Relaxed crystal structures

MoN (I41md), relaxed in r2SCAN:
{"group": "I4_1md", "cell": {"a": 2.855, "c": 9.87}, "sites": [["Mo", "4a", 0, 0, 0], ["N", "4a", 0, 0, 0.4239]]}

MoN (P-6m2), relaxed in r2SCAN:
{"group": "P-6m2", "cell": {"a": 2.858, "c": 28.423}, "sites": [["Mo", "2g", 0, 0, 0.0494], ["Mo", "2g", 0, 0, 0.1496], ["Mo", "2g", 0, 0, 0.2499], ["Mo", "2g", 0, 0, 0.3501], ["Mo", "2g", 0, 0, 0.45], ["N", "1e", "2/3", "1/3", 0], ["N", "2h", "1/3", "2/3", 0.1024], ["N", "2h", "1/3", "2/3", 0.1999], ["N", "2h", "1/3", "2/3", 0.2994], ["N", "2h", "1/3", "2/3", 0.4], ["N", "1d", "1/3", "2/3", 0.5]]}

MoN (P-6m2), relaxed in PBEsol:
{"group": "P-6m2", "cell": {"a": 2.841, "c": 28.236}, "sites": [["Mo", "2g", 0, 0, 0.0495], ["Mo", "2g", 0, 0, 0.1496], ["Mo", "2g", 0, 0, 0.2499], ["Mo", "2g", 0, 0, 0.35], ["Mo", "2g", 0, 0, 0.4501], ["N", "1e", "2/3", "1/3", 0], ["N", "2h", "1/3", "2/3", 0.1019], ["N", "2h", "1/3", "2/3", 0.1998], ["N", "2h", "1/3", "2/3", 0.2994], ["N", "2h", "1/3", "2/3", 0.4], ["N", "1d", "1/3", "2/3", 0.5]]}

MoN (R-3m), relaxed in r2SCAN:
{"group": "R-3m", "cell": {"a": 2.861, "c": 76.483}, "sites": [["Mo", "3a", 0, 0, 0], ["Mo", "6c", 0, 0, 0.0368], ["Mo", "6c", 0, 0, 0.0741], ["Mo", "6c", 0, 0, 0.1113], ["Mo", "6c", 0, 0, 0.1483], ["N", "6c", 0, 0, 0.3146], ["N", "6c", 0, 0, 0.3899], ["N", "6c", 0, 0, 0.4262], ["N", "6c", 0, 0, 0.4632], ["N", "3b", 0, 0, 0.5]]}

MoN (R-3m), relaxed in r2SCAN:
{"group": "R-3m", "cell": {"a": 2.85, "c": 42.646}, "sites": [["Mo", "3a", 0, 0, 0], ["Mo", "6c", 0, 0, 0.0662], ["Mo", "6c", 0, 0, 0.1333], ["N", "6c", 0, 0, 0.2995], ["N", "6c", 0, 0, 0.4358], ["N", "3b", 0, 0, 0.5]]}

MoN (R-3m), relaxed in r2SCAN:
{"group": "R-3m", "cell": {"a": 2.862, "c": 59.403}, "sites": [["Mo", "3a", 0, 0, 0], ["Mo", "6c", 0, 0, 0.0473], ["Mo", "6c", 0, 0, 0.0954], ["Mo", "6c", 0, 0, 0.1431], ["N", "6c", 0, 0, 0.3092], ["N", "6c", 0, 0, 0.4063], ["N", "6c", 0, 0, 0.453], ["N", "3b", 0, 0, 0.5]]}

MoN (R3m), relaxed in r2SCAN:
{"group": "R3m", "cell": {"a": 2.861, "c": 67.94}, "sites": [["Mo", "3a", 0, 0, 0], ["Mo", "3a", 0, 0, 0.0415], ["Mo", "3a", 0, 0, 0.0834], ["Mo", "3a", 0, 0, 0.1253], ["Mo", "3a", 0, 0, 0.1669], ["Mo", "3a", 0, 0, 0.9586], ["Mo", "3a", 0, 0, 0.9166], ["Mo", "3a", 0, 0, 0.8749], ["N", "3a", 0, 0, 0.6877], ["N", "3a", 0, 0, 0.3971], ["N", "3a", 0, 0, 0.4379], ["N", "3a", 0, 0, 0.4795], ["N", "3a", 0, 0, 0.521], ["N", "3a", 0, 0, 0.3122], ["N", "3a", 0, 0, 0.6028], ["N", "3a", 0, 0, 0.562]]}
